Relaxed structures: Cmcm ScGe2(010) on P4/mmm FePt(001)

1 cell of ScGe2(010) on 2 of FePt(001), with [100] along [110]; the film is strained by +2.1% and −0.3% in the plane and −0.6% along its normal. The learned potential PET-MAD placed the film on the substrate, for up to three pairs of terminations. DFT then relaxed up to 6 Å on each side of the interface, with the rest of the substrate held and the rest of the film rigid, and the same atoms of each slab alone.

The interface (8 Fe, 8 Ge, 8 Pt and 4 Sc atoms), relaxed in r2SCAN+rVV10:
28
Lattice="2.7272 2.7272 0 -2.7272 2.7272 0 0 0 40.32" pbc="T T F"
Pt -1.364 1.364 6.631
Pt 1.364 1.364 6.631
Fe 0 0 8.485
Fe 0 2.727 8.485
Pt -1.364 1.364 10.34
Pt 1.364 1.364 10.34
Fe 0 0 12.194
Fe 0 2.727 12.194
Pt -1.364 1.364 14.049
Pt 1.364 1.364 14.049
Fe 0 0 15.893
Fe 0.001 2.728 15.894
Pt -1.363 1.364 17.746
Pt 1.364 1.364 17.749
Fe -2.725 2.729 19.588
Fe 0.002 2.729 19.575
Ge -1.358 1.37 21.372
Ge 1.369 1.37 21.362
Sc 0.008 2.736 23.514
Ge 0.009 0.009 24.293
Ge -1.355 1.372 25.949
Sc 1.373 1.373 26.636
Ge -2.713 2.734 28.814
Ge 0.009 2.733 28.849
Sc -1.36 1.369 30.996
Ge -1.358 4.096 31.701
Ge 0.005 2.736 33.539
Sc 0.005 0.009 33.755

The slab of P4/mmm FePt(001) alone (8 Fe and 8 Pt atoms), relaxed in r2SCAN+rVV10:
16
Lattice="2.7272 2.7272 0 -2.7272 2.7272 0 0 0 26.88" pbc="T T F"
Pt -1.364 1.364 6.949
Pt 1.364 1.364 6.949
Fe 0 0 8.804
Fe 0 2.727 8.804
Pt -1.364 1.364 10.658
Pt 1.364 1.364 10.658
Fe 0 0 12.513
Fe 0 2.727 12.513
Pt -1.364 1.364 14.367
Pt 1.364 1.364 14.367
Fe 0 0 16.221
Fe 0 2.727 16.221
Pt -1.364 1.364 18.088
Pt 1.364 1.364 18.088
Fe 0 0 19.913
Fe 0 2.727 19.913

The strained slab of Cmcm ScGe2(010) alone (8 Ge and 4 Sc atoms), relaxed in r2SCAN+rVV10:
12
Lattice="2.7272 2.7272 0 -2.7272 2.7272 0 0 0 25.6" pbc="T T F"
Ge -1.35 1.372 6.55
Ge 1.373 1.376 6.545
Sc 0.011 2.737 8.806
Ge -2.715 2.737 9.444
Ge -1.352 1.373 11.157
Sc -1.352 4.101 11.844
Ge -2.71 2.734 14.022
Ge 0.012 2.734 14.057
Sc -1.357 1.37 16.204
Ge -1.355 4.096 16.909
Ge 0.008 2.737 18.747
Sc 0.008 0.01 18.963

The interface (8 Fe, 8 Ge, 8 Pt and 4 Sc atoms), relaxed in r2SCAN+rVV10:
28
Lattice="2.7272 2.7272 0 -2.7272 2.7272 0 0 0 40.96" pbc="T T F"
Pt -1.364 1.364 6.551
Pt 1.364 1.364 6.551
Fe 0 0 8.405
Fe 0 2.727 8.405
Pt -1.364 1.364 10.26
Pt 1.364 1.364 10.26
Fe 0 0 12.114
Fe 0 2.727 12.114
Pt -1.364 1.364 13.969
Pt 1.364 1.364 13.969
Fe -0.007 2.735 15.818
Fe 0 5.452 15.818
Pt -1.37 1.369 17.669
Pt 1.357 1.369 17.685
Fe -0.011 2.739 19.501
Fe 2.718 2.731 19.504
Ge -1.362 1.362 21.102
Sc -1.348 4.075 21.829
Ge 1.053 4.386 23.572
Sc 0.829 1.875 24.935
Ge -0.515 3.213 27.086
Ge 2.218 3.214 27.05
Sc 0.848 4.578 29.263
Ge 0.849 1.85 29.949
Ge -0.513 3.217 31.669
Sc 2.212 3.217 32.218
Ge 0.858 1.849 34.467
Ge 0.845 4.583 34.474

The strained slab of Cmcm ScGe2(010) alone (8 Ge and 4 Sc atoms), relaxed in r2SCAN+rVV10:
12
Lattice="2.7272 2.7272 0 -2.7272 2.7272 0 0 0 25.6" pbc="T T F"
Sc -0.568 3.251 6.663
Ge 2.159 3.251 6.904
Ge 0.796 4.614 8.788
Sc 0.796 1.887 9.341
Ge 2.166 3.25 11.542
Ge -0.567 3.25 11.578
Sc 0.796 4.614 13.755
Ge 0.797 1.887 14.441
Ge -0.566 3.253 16.161
Sc 2.16 3.253 16.71
Ge 0.805 1.885 18.959
Ge 0.793 4.62 18.966
